Relaxed structures: In0.125Ga0.875As0.8125P0.1875/In0.3125Ga0.6875As0.5625P0.4375 on GaAs(001)

Each layer is strained to the substrate's lattice, and an alloy is one quasirandom cell.

A superlattice of the two layers (As31Ga38In10P17), relaxed in r2SCAN:
96
Lattice="7.9917 0 0 0 7.9917 0 0 0 34.2309" pbc="T T T"
Ga 0.038 4.056 0.62
Ga 3.965 4.077 0.635
In 0.076 7.95 0.667
Ga 3.915 7.915 0.686
As 5.996 4.115 2.003
As 2.004 4.036 2.11
As 5.9 7.881 2.074
P 2.092 7.96 2.196
Ga 2.029 1.973 3.488
In 5.985 2.014 3.516
Ga 2.052 6.023 3.57
Ga 5.939 5.991 3.581
As 0.109 1.985 5.001
As 3.903 1.996 5.03
As 0.007 6.01 4.953
P 3.988 5.998 4.966
Ga 3.977 4.055 6.333
Ga 0.025 4.009 6.373
Ga 3.943 7.937 6.383
Ga 0.058 7.982 6.419
As 2.023 4.017 7.773
As 5.973 4.002 7.754
P 2.009 7.976 7.787
As 5.986 7.988 7.775
Ga 2.021 1.967 9.137
Ga 2.013 6.031 9.145
Ga 5.965 2.004 9.189
Ga 5.974 5.99 9.198
As 0.015 2.068 10.548
As 0.027 5.93 10.532
As 3.974 1.98 10.633
As 3.96 6.014 10.618
Ga 0.039 4.017 12.024
Ga 3.964 4.005 12.025
In 0.065 7.979 12.099
Ga 3.934 7.983 12.088
As 5.994 4.09 13.393
As 2.007 3.987 13.511
As 5.894 7.897 13.504
P 2.104 0.001 13.598
Ga 2.028 1.963 14.949
Ga 2.069 6.018 14.928
In 5.991 2.024 14.951
Ga 5.932 5.971 14.961
As 0.019 6.005 16.303
P 3.985 5.973 16.343
As 0.1 1.977 16.456
As 3.917 1.998 16.478
Ga 0.006 4.043 17.768
Ga 3.996 4.069 17.771
Ga 0 7.932 17.825
Ga 4.006 7.898 17.767
P 5.996 4.092 19.046
P 5.975 7.873 19.095
As 2.001 4.029 19.204
As 2.03 7.946 19.251
In 5.994 2.007 20.49
Ga 5.984 5.958 20.504
Ga 1.996 2.02 20.61
Ga 2.018 5.957 20.686
P 0.065 2.005 21.943
P 7.94 5.972 21.861
P 4.059 5.887 21.956
As 3.939 2.101 22.09
In 7.965 7.958 23.414
In 7.933 4.018 23.464
Ga 4.06 4.089 23.523
In 4.02 7.903 23.487
As 2.074 4.118 24.947
P 5.919 4.014 25.027
As 1.97 7.871 25.041
As 6.017 7.99 25.12
Ga 5.975 2.069 26.429
In 2.01 2.023 26.473
Ga 6.022 5.937 26.459
Ga 1.947 5.968 26.516
As 3.998 5.989 27.871
P 7.968 5.957 27.854
As 4.109 2.003 27.986
As 7.874 2.024 27.959
Ga 4.049 4.034 29.329
Ga 7.932 4.075 29.307
Ga 7.926 7.903 29.254
Ga 4.053 7.953 29.338
As 1.997 4.005 30.673
P 5.988 4.12 30.671
P 6.014 7.866 30.668
As 1.969 7.987 30.677
Ga 1.952 2.014 32.1
In 6.029 2 32.058
Ga 2.005 5.984 32.101
Ga 5.979 5.989 32.115
P 0.017 5.917 33.395
P 0.089 2.091 33.529
P 3.967 6.009 33.469
As 3.904 1.984 33.569
